Relaxed surfaces of Mg2CuZn3 (P63/mmc)

Miller indices refer to the conventional cell with roughly a = 5.1 Å, c = 16.6 Å. A slab's termination, or an adsorbate's site, needn't be the most stable one. Unless it was free, the lattice is the bulk crystal's, which may come from another functional.

A (10-10) slab (12 Cu, 24 Mg and 36 Zn atoms), relaxed in r2SCAN:
72
Lattice="5.0686 0 0 0 16.5912 0 0 0 27.4887" pbc="T T F"
Zn 2.534 8.368 7.126
Mg 0 9.818 7.235
Mg 0 6.727 7.266
Zn 1.234 4.212 7.914
Zn 3.834 4.212 7.914
Zn 0 12.388 8.5
Cu 2.534 6.275 8.595
Mg 2.534 10.89 8.612
Mg 2.534 14.019 8.66
Cu 2.534 2.114 8.811
Zn 1.299 16.574 9.219
Zn 3.77 16.574 9.219
Zn 1.276 8.296 9.401
Zn 3.793 8.296 9.401
Mg 0 2.525 9.91
Cu 0 14.527 9.964
Zn 2.534 4.209 10.112
Mg 0 5.724 10.146
Cu 0 10.339 10.134
Zn 1.263 12.439 10.783
Zn 3.806 12.439 10.783
Zn 0 0.001 11.456
Mg 2.534 1.602 11.53
Mg 2.534 14.989 11.51
Mg 2.534 6.717 11.59
Zn 0 8.287 11.601
Mg 2.534 9.882 11.559
Zn 1.262 4.125 12.281
Zn 3.806 4.125 12.281
Cu 0 2.032 12.988
Cu 0 6.223 13.043
Mg 0 10.861 13.023
Zn 2.534 12.42 12.994
Mg 0 14.001 12.965
Zn 1.266 16.574 13.685
Zn 3.802 16.574 13.685
Zn 1.268 8.278 13.804
Zn 3.801 8.278 13.804
Cu 2.534 14.518 14.445
Mg 2.534 2.566 14.466
Zn 0 4.125 14.495
Mg 2.534 5.705 14.524
Cu 2.534 10.328 14.5
Zn 1.272 12.42 15.208
Zn 3.797 12.42 15.208
Mg 0 1.586 15.93
Mg 0 15.013 15.899
Zn 2.534 16.582 15.888
Mg 0 6.693 15.978
Zn 2.534 8.297 16.033
Mg 0 9.898 15.958
Zn 1.272 4.144 16.705
Zn 3.797 4.144 16.705
Mg 2.534 14.019 17.342
Cu 2.534 2.043 17.355
Zn 0 12.504 17.377
Cu 2.534 6.232 17.524
Mg 2.534 10.821 17.579
Zn 1.258 0.001 18.088
Zn 3.81 0.001 18.088
Zn 1.236 8.279 18.269
Zn 3.833 8.279 18.269
Cu 0 10.41 18.678
Mg 0 5.724 18.829
Mg 0 2.594 18.877
Cu 0 14.571 18.894
Zn 2.534 4.092 18.989
Zn 1.3 12.507 19.574
Zn 3.769 12.507 19.574
Mg 2.534 15.022 20.223
Mg 2.534 1.522 20.254
Zn 0 0.072 20.363

A (10-10) slab (12 Cu, 24 Mg and 36 Zn atoms), relaxed in r2SCAN with the first 24 atoms held:
72
Lattice="5.0686 0 0 0 16.5912 0 0 0 26.7576" pbc="T T F"
Zn 0 0 11.55
Mg 2.534 1.594 11.55
Mg 2.534 6.702 11.55
Zn 0 8.296 11.55
Mg 2.534 9.889 11.55
Mg 2.534 14.997 11.55
Zn 1.268 4.148 12.281
Zn 3.801 4.148 12.281
Cu 0 2.048 13.013
Cu 0 6.247 13.013
Mg 0 10.879 13.013
Zn 2.534 12.443 13.012
Mg 0 14.007 13.013
Zn 1.267 0 13.744
Zn 3.801 0 13.744
Zn 1.267 8.296 13.744
Zn 3.801 8.296 13.744
Mg 2.534 2.584 14.476
Zn 0 4.148 14.477
Mg 2.534 5.712 14.476
Cu 2.534 10.344 14.476
Cu 2.534 14.543 14.476
Zn 1.266 12.443 15.208
Zn 3.802 12.443 15.208
Zn 2.534 8.359 7.115
Zn 2.534 16.528 7.115
Mg 0 1.609 7.25
Mg 0 6.687 7.25
Mg 0 9.799 7.229
Mg 0 15.088 7.229
Zn 1.244 4.148 7.838
Zn 3.825 4.148 7.838
Zn 0 12.443 8.448
Cu 2.534 2.075 8.562
Cu 2.534 6.221 8.562
Mg 2.534 10.869 8.62
Mg 2.534 14.018 8.62
Zn 1.279 0.028 9.376
Zn 3.79 0.028 9.376
Zn 1.279 8.268 9.376
Zn 3.79 8.268 9.376
Mg 0 2.593 10.099
Zn 2.534 4.148 10.076
Mg 0 5.703 10.099
Cu 0 10.351 10.063
Cu 0 14.536 10.063
Zn 1.264 12.443 10.77
Zn 3.805 12.443 10.77
Mg 0 9.878 15.918
Mg 0 15.008 15.918
Mg 0 1.605 15.956
Mg 0 6.691 15.956
Zn 2.534 8.299 15.977
Zn 2.534 16.588 15.977
Zn 1.273 4.148 16.66
Zn 3.795 4.148 16.66
Zn 0 12.443 17.367
Cu 2.534 2.056 17.455
Cu 2.534 6.24 17.455
Mg 2.534 10.802 17.514
Mg 2.534 14.085 17.514
Zn 1.241 0.048 18.235
Zn 3.828 0.048 18.235
Zn 1.241 8.248 18.235
Zn 3.828 8.248 18.235
Cu 0 10.351 18.643
Cu 0 14.536 18.643
Mg 0 2.604 18.835
Mg 0 5.692 18.835
Zn 2.534 4.148 18.92
Zn 1.306 12.443 19.556
Zn 3.762 12.443 19.556

A (10-11) slab (12 Cu, 24 Mg and 36 Zn atoms), relaxed in r2SCAN with the first 24 atoms held:
72
Lattice="5.0686 0 0 2.5343 17.1621 0 0 0 26.5732" pbc="T T F"
Mg 2.534 0.627 11.404
Mg 2.534 13.376 11.75
Zn 5.069 2.138 11.804
Mg 5.069 9.021 12.111
Mg 2.534 3.651 12.204
Zn 1.267 6.336 12.157
Zn 3.801 6.336 12.157
Zn 5.069 14.917 12.157
Zn 2.534 10.533 12.51
Mg 2.534 16.457 12.565
Mg 5.069 12.044 12.911
Cu 2.534 8.129 13.388
Zn 1.266 1.577 13.925
Zn 3.802 1.577 13.925
Mg 5.069 4.233 13.871
Cu 5.069 16.523 14.096
Zn 2.534 5.774 14.279
Zn 3.801 14.355 14.279
Zn 6.336 14.355 14.279
Cu 2.534 12.188 14.462
Zn 3.802 9.971 14.633
Zn 6.335 9.971 14.633
Mg 5.069 7.315 14.687
Cu 2.534 3.42 15.17
Mg 5.069 1.751 7.255
Zn 2.534 3.173 7.47
Mg 5.069 14.483 7.587
Zn 2.534 16.044 7.78
Mg 5.069 4.741 7.905
Zn 1.308 7.467 7.9
Zn 3.761 7.467 7.9
Mg 2.534 10.075 7.902
Zn 5.069 11.695 8.155
Mg 2.534 0.35 8.31
Mg 2.534 13.154 8.636
Cu 5.069 9.286 9.104
Mg 2.534 5.331 9.608
Zn 1.281 2.713 9.685
Zn 3.788 2.713 9.685
Cu 5.069 0.498 9.853
Zn 5.069 6.887 10.006
Zn 3.791 15.482 10.017
Zn 6.347 15.482 10.017
Cu 5.069 13.296 10.252
Zn 3.801 11.103 10.365
Zn 6.336 11.103 10.365
Mg 2.534 8.421 10.459
Cu 5.069 4.545 10.925
Mg 2.534 16.66 15.639
Mg 5.069 12.248 15.977
Zn 2.534 1.016 16.089
Mg 2.534 7.899 16.312
Mg 5.069 2.563 16.406
Zn 1.264 5.196 16.429
Zn 3.805 5.196 16.429
Zn 2.534 13.738 16.416
Zn 5.069 9.396 16.742
Mg 5.069 15.351 16.938
Mg 2.534 10.924 17.296
Cu 5.069 6.998 17.678
Cu 2.534 15.416 18.157
Zn 1.263 0.39 18.3
Zn 3.805 0.39 18.3
Mg 2.534 3.101 18.273
Cu 5.069 11.095 18.525
Zn 3.825 13.235 18.614
Zn 6.312 13.235 18.614
Zn 5.069 4.707 18.676
Mg 2.534 6.264 18.857
Zn 3.772 8.844 18.873
Zn 6.366 8.844 18.873
Cu 5.069 2.361 19.044

A (11-24) slab (20 Cu, 40 Mg and 60 Zn atoms), relaxed in r2SCAN with the first 36 atoms held:
120
Lattice="8.7791 0 0 0 19.4431 0 0 0 25.133" pbc="T T F"
Mg 4.39 1.755 10.654
Mg 2.926 6.641 10.67
Mg 4.39 11.476 10.654
Mg 5.853 16.362 10.67
Zn 0 3.115 11.485
Zn 7.317 7.976 11.485
Zn 0 12.836 11.485
Zn 1.462 17.697 11.485
Mg 4.39 4.475 12.316
Mg 2.926 9.31 12.301
Mg 4.39 14.196 12.316
Mg 5.853 19.032 12.301
Cu 2.926 0.045 12.58
Zn 2.195 2.454 12.566
Zn 6.584 2.454 12.566
Cu 1.463 4.863 12.553
Zn 0.731 7.315 12.566
Zn 5.121 7.314 12.567
Cu 5.853 9.767 12.58
Zn 2.195 12.176 12.566
Zn 6.584 12.176 12.566
Cu 7.316 14.584 12.553
Zn 3.658 17.036 12.567
Zn 8.048 17.037 12.566
Mg 0 0.433 12.817
Mg 7.316 5.32 12.832
Mg 0 10.155 12.817
Mg 1.463 15.041 12.832
Zn 4.39 1.793 13.648
Zn 2.927 6.654 13.648
Zn 4.39 11.515 13.648
Zn 5.852 16.376 13.648
Mg 0 3.153 14.479
Mg 7.316 7.989 14.463
Mg 0 12.875 14.479
Mg 1.463 17.71 14.463
Zn 0.013 5.768 7.368
Zn 8.766 15.49 7.368
Mg 5.759 2.192 8.015
Mg 3.021 11.914 8.015
Zn 2.237 5.098 8.122
Mg 4.323 7.123 8.054
Zn 6.542 14.82 8.122
Mg 4.457 16.845 8.054
Zn 3.555 0.309 8.231
Zn 8.06 0.281 8.212
Zn 6.605 5.152 8.159
Zn 0.719 10.002 8.212
Zn 5.224 10.031 8.231
Zn 2.174 14.874 8.159
Cu 2.964 2.623 8.422
Mg 0.034 3.059 8.379
Cu 1.467 7.461 8.366
Mg 7.377 7.966 8.447
Cu 5.815 12.345 8.422
Mg 8.745 12.78 8.379
Cu 7.312 17.182 8.366
Mg 1.402 17.688 8.447
Zn 4.408 4.482 9.204
Zn 2.961 9.294 9.231
Zn 4.371 14.204 9.204
Zn 5.818 19.016 9.231
Mg 1.445 0.921 10.106
Mg 7.335 10.643 10.106
Mg 8.766 5.795 10.226
Mg 0.014 15.517 10.226
Cu 7.294 1.368 10.402
Zn 2.182 3.824 10.388
Zn 6.579 3.781 10.363
Cu 5.867 6.175 10.415
Zn 5.145 8.627 10.368
Zn 0.729 8.668 10.411
Cu 1.485 11.09 10.402
Zn 2.2 13.503 10.363
Zn 6.597 13.545 10.388
Cu 2.912 15.897 10.415
Zn 3.634 18.348 10.368
Zn 8.05 18.39 10.411
Zn 2.194 1.104 14.734
Cu 5.85 3.552 14.731
Zn 5.118 5.961 14.735
Cu 1.446 8.45 14.721
Zn 6.585 10.826 14.734
Cu 2.93 13.274 14.731
Zn 3.662 15.682 14.735
Cu 7.334 18.172 14.721
Zn 6.569 1.131 14.771
Zn 0.74 5.99 14.766
Zn 2.21 10.852 14.771
Zn 8.039 15.712 14.766
Mg 2.934 3.998 14.914
Mg 5.845 13.719 14.914
Mg 4.379 8.83 15.02
Mg 4.4 18.552 15.02
Zn 8.766 0.46 15.913
Zn 7.345 5.29 15.922
Zn 0.013 10.182 15.913
Zn 1.434 15.012 15.922
Mg 4.385 1.811 16.696
Cu 5.921 7.186 16.728
Mg 4.395 11.533 16.696
Cu 2.858 16.908 16.728
Cu 1.478 2.274 16.765
Mg 2.991 6.679 16.756
Cu 7.301 11.995 16.765
Mg 5.788 16.4 16.756
Zn 2.28 9.436 16.921
Zn 6.551 9.497 16.949
Zn 2.229 19.218 16.949
Zn 6.5 19.157 16.921
Zn 0.746 4.635 16.966
Zn 5.142 4.684 16.988
Zn 3.637 14.406 16.988
Zn 8.033 14.357 16.966
Mg 7.411 2.654 17.11
Mg 8.731 7.544 17.115
Mg 1.369 12.375 17.11
Mg 0.048 17.266 17.115
Zn 2.96 3.962 17.758
Zn 5.819 13.684 17.758

A (20-21) slab (20 Cu, 40 Mg and 60 Zn atoms), relaxed in r2SCAN with the first 49 atoms held:
120
Lattice="5.0686 0 0 2.5343 33.4715 0 0 0 26.4021" pbc="T T F"
Cu 5.069 14.033 11.089
Mg 2.534 27.041 11.334
Mg 2.534 6.068 11.512
Zn 1.268 11.856 11.54
Zn 3.801 11.856 11.54
Zn 5.069 28.592 11.538
Zn 5.069 7.648 11.721
Mg 5.069 18.626 11.697
Zn 3.801 24.384 11.721
Zn 6.336 24.384 11.721
Mg 2.534 30.142 11.744
Zn 1.268 3.44 11.902
Zn 3.801 3.44 11.902
Mg 2.534 9.228 11.93
Zn 2.534 20.176 11.903
Mg 5.069 21.727 12.107
Cu 5.069 1.263 12.352
Mg 2.534 14.292 12.6
Cu 5.069 26.319 12.715
Zn 5.069 15.872 12.809
Zn 3.801 32.608 12.809
Zn 6.336 32.608 12.809
Cu 5.069 5.426 12.903
Mg 2.534 17.452 13.018
Cu 5.069 30.481 13.265
Mg 5.069 10.018 13.51
Zn 2.534 11.568 13.714
Mg 2.534 22.516 13.687
Zn 3.801 28.304 13.716
Zn 6.337 28.304 13.716
Mg 2.534 1.602 13.873
Zn 1.267 7.36 13.897
Zn 3.801 7.36 13.897
Mg 5.069 13.119 13.92
Zn 5.069 24.096 13.897
Zn 5.069 3.152 14.079
Zn 3.801 19.888 14.077
Zn 6.337 19.888 14.077
Mg 2.534 25.676 14.106
Mg 2.534 4.703 14.283
Cu 5.069 17.711 14.528
Mg 2.534 30.74 14.775
Cu 2.534 9.295 14.89
Zn 1.267 15.584 14.984
Zn 3.801 15.584 14.984
Zn 5.069 32.32 14.984
Cu 5.069 21.874 15.078
Mg 5.069 0.429 15.193
Cu 2.534 13.458 15.441
Mg 5.069 6.639 7.251
Zn 2.534 8.311 7.331
Zn 1.239 4.048 7.565
Zn 3.83 4.048 7.565
Mg 5.069 9.721 7.635
Cu 2.534 1.841 8.192
Mg 5.069 14.936 8.337
Zn 2.534 16.399 8.402
Zn 3.829 33.163 8.383
Zn 6.308 33.163 8.383
Cu 2.534 6.018 8.496
Mg 5.069 18.022 8.739
Cu 2.534 31.041 9.087
Mg 2.534 10.595 9.164
Zn 5.069 12.177 9.224
Zn 3.784 28.917 9.297
Zn 6.353 28.917 9.297
Mg 5.069 2.161 9.38
Mg 5.069 23.079 9.416
Zn 2.534 24.724 9.5
Zn 1.277 7.922 9.565
Zn 3.791 7.922 9.565
Mg 2.534 13.701 9.576
Zn 2.534 3.754 9.749
Zn 3.826 20.47 9.673
Zn 6.311 20.47 9.673
Mg 5.069 26.238 9.702
Mg 5.069 5.275 9.966
Cu 2.534 18.329 10.111
Mg 5.069 31.314 10.325
Cu 5.069 9.895 10.518
Zn 2.534 32.933 10.61
Zn 1.277 16.189 10.653
Zn 3.792 16.189 10.653
Cu 2.534 22.438 10.67
Mg 2.534 1.016 10.864
Mg 5.069 26.38 15.777
Mg 5.069 5.505 15.871
Zn 1.259 11.279 15.91
Zn 3.81 11.279 15.91
Zn 2.534 28.028 15.858
Zn 2.534 7.087 16.112
Mg 2.534 18.063 16.082
Zn 3.771 23.757 16.125
Zn 6.366 23.757 16.125
Zn 1.273 2.87 16.236
Zn 3.796 2.87 16.236
Mg 5.069 8.688 16.229
Mg 5.069 29.639 16.226
Zn 5.069 19.591 16.339
Mg 2.534 21.171 16.406
Cu 2.534 0.69 16.745
Cu 2.534 25.784 16.842
Mg 5.069 13.769 16.964
Cu 2.534 4.844 17.287
Zn 2.534 15.332 17.276
Mg 5.069 16.875 17.294
Zn 3.776 32.068 17.25
Zn 6.361 32.068 17.25
Cu 2.534 29.933 17.399
Mg 2.534 9.457 18.016
Zn 3.846 27.738 18.013
Zn 6.292 27.738 18.013
Mg 5.069 1.047 18.188
Zn 5.069 11.089 18.201
Mg 2.534 12.582 18.17
Zn 1.252 6.736 18.339
Zn 3.816 6.736 18.339
Zn 2.534 2.566 18.472
Mg 5.069 4.132 18.585
Cu 5.069 8.776 18.835

A (10-12) slab (12 Cu, 24 Mg and 36 Zn atoms), relaxed in r2SCAN with the first 29 atoms held:
72
Lattice="5.0686 0 0 0 18.7708 0 0 0 26.5923" pbc="T T F"
Mg 2.534 6.688 11.04
Mg 0 16.073 11.04
Zn 1.268 9.287 11.588
Zn 3.801 9.287 11.588
Mg 2.534 1.627 11.673
Cu 0 11.486 11.923
Zn 1.267 4.253 12.234
Zn 3.801 4.253 12.234
Zn 1.267 13.638 12.234
Zn 3.801 13.638 12.234
Cu 2.534 15.791 12.546
Mg 0 6.879 12.796
Zn 1.266 17.989 12.881
Zn 3.802 17.989 12.881
Mg 0 1.818 13.429
Mg 2.534 11.203 13.429
Zn 2.534 8.262 13.527
Cu 2.534 5.721 13.839
Mg 0 15.58 14.089
Zn 2.534 3.226 14.174
Zn 0 12.612 14.174
Mg 0 9.644 14.259
Cu 2.534 0.731 14.51
Zn 2.534 16.962 14.822
Mg 0 4.635 14.92
Mg 2.534 14.02 14.92
Zn 1.266 7.234 15.468
Zn 3.802 7.234 15.468
Mg 0 18.345 15.552
Mg 0 8.758 7.333
Zn 1.292 11.374 7.652
Zn 3.776 11.374 7.652
Cu 2.534 13.453 8.185
Zn 1.243 15.692 8.27
Zn 3.826 15.692 8.27
Zn 1.32 6.399 8.353
Zn 3.749 6.399 8.353
Cu 0 17.771 8.826
Zn 1.296 1.271 9.002
Zn 3.773 1.271 9.002
Mg 2.534 8.951 8.973
Mg 2.534 3.879 9.415
Mg 0 13.286 9.418
Zn 0 10.355 9.645
Cu 0 7.77 10.015
Mg 2.534 17.653 10.079
Zn 0 5.211 10.197
Zn 2.534 14.708 10.28
Mg 2.534 11.72 10.398
Cu 0 2.765 10.619
Zn 0 0.246 10.958
Cu 2.534 9.445 15.752
Zn 1.276 11.57 16.13
Zn 3.793 11.57 16.13
Zn 1.288 2.177 16.167
Zn 3.781 2.177 16.167
Cu 0 13.742 16.414
Zn 1.265 15.908 16.735
Zn 3.803 15.908 16.735
Mg 2.534 4.795 16.837
Mg 0 9.175 17.331
Mg 2.534 18.604 17.4
Cu 0 3.79 17.464
Zn 0 6.208 17.527
Mg 2.534 7.646 18.046
Mg 2.534 13.502 17.978
Zn 0 1.03 18.057
Zn 2.534 10.506 18.17
Cu 0 17.412 18.313
Mg 0 11.99 18.705
Zn 0 14.876 18.8
Mg 2.534 16.286 19.275

A (11-20) slab (20 Cu, 40 Mg and 60 Zn atoms), relaxed in r2SCAN:
120
Lattice="8.7791 0 0 0 16.5912 0 0 0 26.9931" pbc="T T F"
Zn 8.097 4.124 7.308
Zn 2.356 8.272 7.291
Zn 0.682 12.42 7.308
Zn 6.423 16.568 7.291
Mg 1.386 5.765 8.304
Mg 4.451 6.679 8.329
Zn 8.748 8.275 8.331
Mg 7.394 14.06 8.304
Mg 4.328 14.975 8.329
Zn 0.031 16.571 8.331
Mg 4.485 1.638 8.442
Cu 7.314 2.039 8.443
Mg 1.346 2.548 8.426
Zn 5.82 4.145 8.4
Mg 4.294 9.934 8.442
Cu 1.465 10.335 8.443
Mg 7.433 10.843 8.426
Zn 2.959 12.441 8.4
Cu 7.328 6.208 8.542
Cu 1.451 14.503 8.542
Zn 2.243 0.048 9.477
Zn 3.584 4.147 9.481
Zn 6.537 8.344 9.477
Zn 5.195 12.443 9.481
Zn 6.655 0.013 9.787
Zn 7.989 4.11 9.814
Zn 2.124 8.309 9.787
Zn 0.79 12.406 9.814
Cu 2.914 2.059 10.901
Zn 1.464 4.163 10.93
Mg 5.808 5.739 10.928
Cu 2.927 6.226 10.903
Zn 4.407 8.287 10.895
Cu 5.865 10.355 10.901
Zn 7.315 12.459 10.93
Mg 2.971 14.034 10.928
Cu 5.852 14.521 10.903
Zn 4.372 16.583 10.895
Mg 0.006 1.588 10.983
Mg 5.834 2.578 10.98
Mg 8.764 6.7 10.958
Mg 8.773 9.883 10.983
Mg 2.945 10.873 10.98
Mg 0.015 14.995 10.958
Zn 2.187 0.008 12.174
Zn 3.651 4.145 12.18
Zn 6.592 8.303 12.174
Zn 5.128 12.44 12.18
Zn 8.053 4.175 12.262
Zn 2.222 8.276 12.258
Zn 0.726 12.47 12.262
Zn 6.557 16.572 12.258
Zn 0.01 0.012 13.497
Mg 4.37 1.589 13.497
Cu 7.313 2.065 13.497
Mg 1.471 2.587 13.497
Zn 5.822 4.159 13.497
Mg 1.473 5.718 13.497
Cu 7.301 6.272 13.497
Mg 4.4 6.707 13.497
Zn 8.77 8.307 13.497
Mg 4.409 9.884 13.497
Cu 1.466 10.36 13.497
Mg 7.308 10.883 13.497
Zn 2.957 12.454 13.497
Mg 7.306 14.014 13.497
Cu 1.478 14.568 13.497
Mg 4.38 15.003 13.497
Zn 8.053 4.175 14.731
Zn 2.222 8.276 14.735
Zn 0.726 12.47 14.731
Zn 6.557 16.572 14.735
Zn 2.187 0.008 14.819
Zn 3.651 4.145 14.813
Zn 6.592 8.303 14.819
Zn 5.128 12.44 14.813
Mg 0.006 1.588 16.01
Mg 5.834 2.578 16.013
Mg 8.764 6.7 16.035
Mg 8.773 9.883 16.01
Mg 2.945 10.873 16.013
Mg 0.015 14.995 16.035
Cu 2.914 2.059 16.092
Zn 1.464 4.163 16.063
Mg 5.808 5.739 16.066
Cu 2.927 6.226 16.09
Zn 4.407 8.287 16.098
Cu 5.865 10.355 16.092
Zn 7.315 12.459 16.063
Mg 2.971 14.034 16.066
Cu 5.852 14.521 16.09
Zn 4.372 16.583 16.098
Zn 6.655 0.013 17.206
Zn 7.989 4.11 17.179
Zn 2.124 8.309 17.206
Zn 0.79 12.406 17.179
Zn 2.243 0.048 17.516
Zn 3.584 4.147 17.513
Zn 6.537 8.344 17.516
Zn 5.195 12.443 17.513
Cu 7.314 2.039 18.55
Cu 7.328 6.208 18.451
Cu 1.465 10.335 18.55
Cu 1.451 14.503 18.451
Mg 4.485 1.638 18.551
Mg 1.346 2.548 18.567
Zn 5.82 4.145 18.594
Mg 4.294 9.934 18.551
Mg 7.433 10.843 18.567
Zn 2.959 12.441 18.594
Mg 1.386 5.765 18.689
Mg 4.451 6.679 18.665
Zn 8.748 8.275 18.662
Mg 7.394 14.06 18.689
Mg 4.328 14.975 18.665
Zn 0.031 16.571 18.662
Zn 8.097 4.124 19.685
Zn 2.356 8.272 19.702
Zn 0.682 12.42 19.685
Zn 6.423 16.568 19.702

A (10-13) slab (12 Cu, 24 Mg and 36 Zn atoms), relaxed in r2SCAN with the first 28 atoms held:
72
Lattice="5.0686 0 0 2.5343 21.1821 0 0 0 25.0759" pbc="T T F"
Mg 2.534 5.017 10.598
Mg 2.534 10.062 10.866
Zn 3.801 18.518 11.04
Zn 6.337 18.518 11.04
Zn 1.267 2.404 11.326
Zn 3.801 2.404 11.326
Zn 2.534 12.995 11.326
Zn 1.268 7.472 11.613
Zn 3.801 7.472 11.613
Mg 2.534 15.929 11.787
Mg 2.534 20.973 12.055
Cu 5.069 9.572 12.345
Mg 5.069 14.244 12.317
Mg 5.069 4.883 12.36
Zn 5.069 17.153 12.76
Cu 5.069 19.708 12.918
Zn 2.534 1.04 13.046
Zn 3.801 11.631 13.046
Zn 6.336 11.631 13.046
Cu 2.534 3.554 13.173
Zn 2.534 6.108 13.331
Cu 2.534 13.69 13.746
Mg 2.534 18.379 13.731
Mg 2.534 9.018 13.774
Mg 5.069 2.288 14.036
Mg 5.069 7.333 14.304
Zn 3.802 15.79 14.478
Zn 6.335 15.79 14.478
Mg 5.069 7.734 7.313
Mg 5.069 12.747 7.607
Zn 1.312 5.222 7.9
Zn 3.757 5.222 7.9
Zn 5.069 15.888 7.941
Zn 1.282 10.23 8.091
Zn 3.786 10.23 8.091
Mg 5.069 18.602 8.43
Mg 2.534 2.629 8.63
Cu 2.534 12.214 8.931
Mg 2.534 16.944 8.868
Mg 2.534 7.631 8.959
Zn 2.534 19.941 9.207
Zn 5.069 3.687 9.47
Zn 3.785 14.342 9.526
Zn 6.352 14.342 9.526
Cu 5.069 1.161 9.56
Cu 5.069 6.264 9.79
Zn 5.069 8.853 9.891
Mg 5.069 21.113 10.204
Mg 5.069 11.719 10.381
Cu 5.069 16.358 10.411
Zn 5.069 10.198 14.755
Zn 3.821 20.826 14.788
Zn 6.316 20.826 14.788
Zn 1.281 4.726 15.105
Zn 3.787 4.726 15.105
Mg 5.069 13.185 15.162
Mg 5.069 18.284 15.633
Cu 2.534 6.87 15.755
Mg 2.534 11.397 15.838
Mg 2.534 2.072 15.979
Zn 2.534 14.498 16.31
Cu 2.534 17.064 16.254
Cu 5.069 0.917 16.402
Zn 2.534 19.441 16.493
Zn 1.27 8.819 16.598
Zn 3.798 8.819 16.598
Zn 5.069 3.253 16.733
Mg 5.069 6.296 17.037
Cu 5.069 10.992 17.033
Mg 5.069 15.622 17.107
Zn 3.827 12.959 17.821
Zn 6.31 12.959 17.821

A (11-23) slab (20 Cu, 40 Mg and 60 Zn atoms), relaxed in r2SCAN with the first 47 atoms held:
120
Lattice="8.7791 0 0 4.3896 18.2503 0 0 0 26.4163" pbc="T T F"
Mg 2.926 9.89 11.117
Zn 2.195 7.014 11.193
Zn 6.584 7.014 11.193
Zn 8.779 16.139 11.193
Mg 1.463 4.137 11.268
Cu 7.316 4.624 11.491
Mg 4.39 5.037 11.681
Zn 3.658 2.187 11.768
Zn 8.048 2.187 11.769
Zn 7.317 11.312 11.769
Mg 4.39 17.588 11.857
Cu 7.316 18.001 12.046
Mg 5.853 0.237 12.269
Zn 8.779 6.486 12.345
Zn 6.584 15.611 12.345
Zn 10.974 15.611 12.345
Mg 11.706 12.734 12.42
Cu 5.853 13.221 12.643
Mg 8.779 13.634 12.833
Zn 1.462 1.659 12.921
Zn 5.121 10.784 12.921
Zn 9.51 10.785 12.92
Mg 4.39 7.935 13.009
Cu 10.242 8.348 13.198
Mg 7.316 8.835 13.421
Zn 2.195 5.958 13.497
Zn 6.584 5.958 13.497
Zn 4.39 15.083 13.497
Mg 5.853 3.081 13.572
Cu 2.926 3.568 13.795
Mg 8.779 3.981 13.984
Zn 3.658 1.131 14.073
Zn 8.048 1.132 14.072
Zn 2.927 10.256 14.072
Mg 8.779 16.532 14.161
Cu 11.706 16.945 14.35
Zn 4.39 5.43 14.648
Zn 6.584 14.555 14.648
Zn 10.974 14.555 14.648
Mg 5.853 17.432 14.573
Mg 7.316 11.678 14.724
Cu 10.242 12.165 14.947
Mg 4.39 12.578 15.136
Zn 5.852 0.603 15.224
Zn 5.121 9.729 15.224
Zn 9.51 9.728 15.225
Mg 8.779 6.879 15.312
Zn 3.708 4.18 7.242
Mg 8.85 1.394 7.346
Cu 2.817 1.84 7.645
Mg 5.736 2.289 7.625
Zn 6.611 17.749 7.699
Zn 10.86 17.797 7.678
Mg 11.781 14.849 7.854
Zn 1.39 3.822 8.246
Cu 5.818 15.294 8.225
Mg 8.768 15.735 8.17
Zn 9.478 12.913 8.287
Zn 5.226 12.964 8.269
Mg 4.348 10.024 8.439
Mg 7.384 10.915 8.716
Zn 2.151 8.113 8.823
Cu 10.268 10.441 8.764
Zn 4.36 17.202 8.813
Mg 5.774 5.28 8.879
Zn 6.685 8.16 8.87
Cu 2.871 5.666 9.182
Zn 7.996 3.318 9.317
Mg 8.808 6.113 9.305
Zn 11.749 12.376 9.358
Mg 4.371 0.386 9.539
Zn 3.618 3.25 9.561
Cu 7.309 0.838 9.741
Zn 4.394 7.528 9.94
Mg 1.445 1.292 10.01
Zn 6.592 16.701 10.045
Zn 10.957 16.685 10.014
Mg 7.331 13.784 10.085
Cu 10.253 14.274 10.326
Zn 5.862 2.741 10.586
Zn 5.139 11.828 10.581
Zn 9.501 11.872 10.626
Mg 4.393 14.684 10.563
Mg 8.777 8.976 10.68
Cu 5.833 9.392 10.925
Cu 5.842 7.303 15.534
Mg 2.941 7.771 15.653
Mg 1.444 2.05 15.832
Zn 2.19 4.871 15.816
Zn 6.564 4.892 15.857
Zn 8.785 14.043 15.9
Cu 7.306 2.501 16.1
Mg 4.387 2.926 16.217
Zn 3.604 0.107 16.281
Zn 7.979 0.012 16.519
Zn 7.328 9.205 16.48
Mg 4.438 15.5 16.568
Cu 7.281 15.948 16.633
Mg 10.153 16.324 16.934
Zn 11.009 13.465 17.016
Zn 8.763 4.392 17.064
Mg 2.97 10.637 17.141
Cu 5.885 11.177 17.12
Zn 6.631 13.538 17.093
Mg 8.714 11.53 17.384
Zn 5.141 8.707 17.634
Zn 9.525 8.685 17.588
Zn 5.798 17.818 17.561
Mg 4.377 5.826 17.711
Cu 10.243 6.319 17.667
Zn 4.403 12.945 17.946
Mg 7.423 6.741 17.974
Mg 5.779 1.003 18.167
Zn 6.58 3.794 18.213
Zn 2.155 3.906 18.241
Cu 2.853 1.523 18.256
Mg 8.876 1.924 18.466
Zn 2.945 8.092 18.483
Zn 8.088 17.41 18.592
Zn 4.38 3.244 19.06
